Relaxed structures from a DFT study of these cases:
- interstitial Cl in Al3Ti (I4/mmm)
- off-center Cl on Ti's site in Al3Ti (I4/mmm)
- Cl on Al's site in Al3Ti (I4/mmm)

They can include metastable forms and reference structures, such as a clean host or a free molecule. Learned potentials proposed many of the starting structures, and made any amorphous part.

A periodic cell (Al191ClTi64), relaxed in r2SCAN:
256
Lattice="0 0 17.1116 0 15.3065 8.5558 -15.3065 0 8.5558" pbc="T T T"
Al -1.913 0.022 2.163
Al -7.654 -0.001 4.279
Al -3.831 0 4.288
Ti -5.742 1.914 4.278
Ti -1.913 1.911 4.276
Al -3.827 3.824 4.278
Al 0 3.824 4.278
Ti -1.913 5.735 4.274
Al -9.567 0 6.418
Al -5.742 0.002 6.417
Al -1.913 0.001 6.416
Al -7.654 1.914 6.417
Al -3.827 1.915 6.417
Al 0.001 1.915 6.417
Al -5.74 3.827 6.416
Al -1.913 3.828 6.414
Al -3.824 5.747 6.41
Al -0.002 5.747 6.41
Al -1.913 7.668 6.415
Ti -0.056 11.48 8.507
Ti -15.29 0.001 8.554
Ti -11.475 0.001 8.56
Ti -7.654 0.002 8.555
Ti -3.825 0.001 8.556
Ti -0.002 0.001 8.556
Al -13.387 1.918 8.557
Al -9.565 1.915 8.557
Al -5.739 1.914 8.555
Al -1.913 1.918 8.551
Ti -11.48 3.828 8.556
Ti -7.654 3.825 8.556
Ti -3.826 3.831 8.553
Ti -0.001 3.831 8.553
Al -9.568 5.739 8.557
Al -5.747 5.735 8.557
Al -1.913 5.747 8.551
Ti -7.658 7.652 8.56
Ti -3.843 7.652 8.554
Al -5.739 9.578 8.574
Al -1.913 9.484 8.731
Al -1.913 13.476 8.731
Al -13.387 0.004 10.696
Al -9.567 0.003 10.695
Al -5.744 0.006 10.694
Al -1.913 0.009 10.692
Al -15.3 1.916 10.694
Al -11.477 1.915 10.695
Al -7.655 1.916 10.695
Al -3.826 1.919 10.693
Al -0.001 1.919 10.693
Al -13.39 3.827 10.695
Al -9.567 3.827 10.695
Al -5.743 3.826 10.695
Al -1.913 3.831 10.692
Al -11.478 5.737 10.695
Al -7.656 5.738 10.695
Al -3.833 5.737 10.694
Al -5.746 7.649 10.696
Al -1.913 7.632 10.718
Al -9.566 7.651 10.695
Al -7.659 9.568 10.697
Al -3.85 9.567 10.711
Al -5.749 11.48 10.698
Al -1.913 11.48 10.699
Al -3.85 13.393 10.711
Al -15.302 0 12.844
Al -11.479 -0.001 12.835
Al -7.658 0.007 12.832
Al -3.816 -0.001 12.815
Al -0.011 -0.001 12.815
Ti -13.391 1.914 12.834
Ti -9.568 1.914 12.834
Ti -5.741 1.918 12.83
Ti -1.913 1.919 12.83
Al -11.478 3.825 12.832
Al -7.655 3.828 12.832
Al -3.827 3.829 12.833
Al 0 3.829 12.833
Ti -13.392 5.735 12.83
Ti -9.565 5.74 12.834
Ti -5.742 5.739 12.834
Ti -1.913 5.742 12.832
Al -11.475 7.647 12.832
Al -7.654 7.654 12.835
Al -3.831 7.653 12.844
Ti -13.392 9.55 12.835
Ti -9.571 9.567 12.836
Ti -5.741 9.568 12.834
Ti -1.913 9.571 12.828
Al -11.487 11.48 12.838
Al -7.657 11.48 12.838
Al -3.831 11.48 12.845
Ti -9.571 13.392 12.836
Ti -5.741 13.392 12.834
Ti -1.913 13.389 12.828
Al -13.392 0.002 14.973
Al -9.566 0 14.974
Al -5.78 0.04 14.973
Al -11.479 1.914 14.973
Al -7.666 1.926 14.973
Al -3.824 1.906 14.966
Al -0.002 1.906 14.966
Al -13.393 3.827 14.972
Al -9.567 3.827 14.973
Al -5.74 3.826 14.972
Al -1.913 3.825 14.97
Al -11.467 5.727 14.973
Al -7.654 5.74 14.973
Al -3.827 5.738 14.973
Al 0.001 5.738 14.973
Al -13.353 7.613 14.973
Al -9.567 7.653 14.974
Al -5.742 7.652 14.973
Al -1.913 7.652 14.972
Al -15.207 9.467 14.973
Al -11.487 9.569 14.98
Al -7.655 9.566 14.973
Al -3.827 9.567 14.973
Al 0 9.567 14.973
Al -13.408 11.48 14.974
Al -9.568 11.48 14.975
Al -5.741 11.48 14.974
Al -1.913 11.48 14.973
Al -11.487 13.391 14.98
Al -7.655 13.394 14.973
Al -3.827 13.393 14.973
Al 0 13.393 14.973
Ti -11.479 0.002 17.111
Ti -7.658 0.001 17.115
Ti -3.843 0.001 17.11
Al -13.394 1.914 17.111
Al -9.568 1.915 17.113
Al -5.747 1.918 17.113
Al -1.913 1.906 17.107
Ti -11.48 3.825 17.111
Ti -7.654 3.828 17.111
Ti -3.826 3.822 17.109
Ti -0.001 3.822 17.109
Al -13.387 5.735 17.113
Al -9.565 5.739 17.113
Al -5.739 5.739 17.111
Al -1.913 5.736 17.107
Ti -15.29 7.652 17.11
Ti -11.475 7.652 17.115
Ti -7.654 7.651 17.111
Ti -3.825 7.652 17.112
Ti -0.002 7.652 17.112
Al -13.394 9.578 17.13
Al -9.564 9.566 17.112
Al -5.74 9.562 17.101
Al -1.913 9.562 17.101
Ti -11.475 11.48 17.115
Ti -7.651 11.48 17.113
Ti -3.822 11.48 17.118
Ti -0.004 11.48 17.118
Al -13.394 13.382 17.13
Al -9.564 13.393 17.112
Al -5.74 13.397 17.101
Al -1.913 13.397 17.101
Al -13.389 0.006 19.25
Al -3.833 1.916 19.249
Al -1.913 3.822 19.248
Al -15.3 5.737 19.249
Al -3.826 5.734 19.249
Al -0.001 5.734 19.249
Al -5.744 7.647 19.25
Al -1.913 7.644 19.248
Al -3.826 9.543 19.234
Al 0 9.543 19.234
Al -5.761 11.48 19.227
Al -1.913 11.48 19.246
Al -3.826 13.417 19.234
Al 0 13.417 19.234
Al -9.566 0.003 19.251
Al -5.746 0.004 19.251
Al -11.478 1.916 19.25
Al -7.656 1.915 19.251
Al -13.39 3.826 19.251
Al -9.567 3.827 19.251
Al -5.743 3.827 19.251
Al -11.477 5.738 19.251
Al -7.655 5.737 19.25
Al -13.387 7.649 19.251
Al -9.567 7.651 19.251
Al -15.283 9.567 19.267
Al -11.474 9.568 19.252
Al -7.656 9.56 19.252
Al -13.384 11.48 19.253
Al -9.562 11.48 19.253
Al -15.283 13.393 19.267
Al -11.474 13.392 19.252
Al -7.656 13.4 19.252
Al -3.909 11.48 21.214
Al -11.475 0.007 21.388
Ti -13.392 1.918 21.386
Ti -9.565 1.914 21.39
Al -11.478 3.828 21.388
Al -7.655 3.825 21.388
Ti -13.391 5.739 21.39
Ti -9.568 5.74 21.39
Ti -5.741 5.735 21.386
Al -7.658 7.647 21.388
Al -15.302 7.653 21.4
Al -11.479 7.654 21.391
Al -3.816 7.654 21.371
Al -0.011 7.654 21.371
Ti -13.392 9.568 21.39
Ti -9.562 9.567 21.392
Ti -5.741 9.55 21.391
Ti -1.913 9.622 21.439
Al -15.302 11.48 21.4
Al -11.476 11.48 21.394
Al -7.646 11.48 21.394
Ti -1.913 13.337 21.439
Ti -13.392 13.392 21.39
Ti -9.562 13.392 21.392
Ti -5.741 13.409 21.391
Al -13.353 0.04 23.528
Al -11.467 1.926 23.528
Al -13.393 3.826 23.527
Al -9.567 3.827 23.528
Al -11.479 5.74 23.528
Al -7.666 5.727 23.528
Al -5.78 7.613 23.528
Al -13.392 7.652 23.528
Al -9.566 7.653 23.53
Al -3.927 9.467 23.528
Al -11.478 9.566 23.529
Al -7.646 9.569 23.535
Al -13.392 11.48 23.529
Al -9.565 11.48 23.531
Al -5.725 11.48 23.53
Cl -1.913 11.48 23.528
Al -11.478 13.394 23.529
Al -7.646 13.391 23.535
Al -3.927 13.493 23.528
Al -1.913 15.291 23.527
Ti -3.771 11.48 25.618
Al -13.394 5.739 25.666
Ti -11.479 7.651 25.667
Al -13.393 9.562 25.657
Al -9.569 9.566 25.668
Ti -11.482 11.48 25.669
Ti -7.658 11.48 25.671
Al -13.393 13.397 25.657
Al -9.569 13.393 25.668
Al -5.739 13.382 25.686
Al -13.389 7.647 27.806
Al -11.477 9.56 27.808
Al -13.372 11.48 27.783
Al -9.571 11.48 27.809
Al -11.477 13.4 27.808
Al -7.659 13.392 27.808
Al -15.224 11.48 29.77
Ti -13.392 13.409 29.947
Al -15.207 13.493 32.084
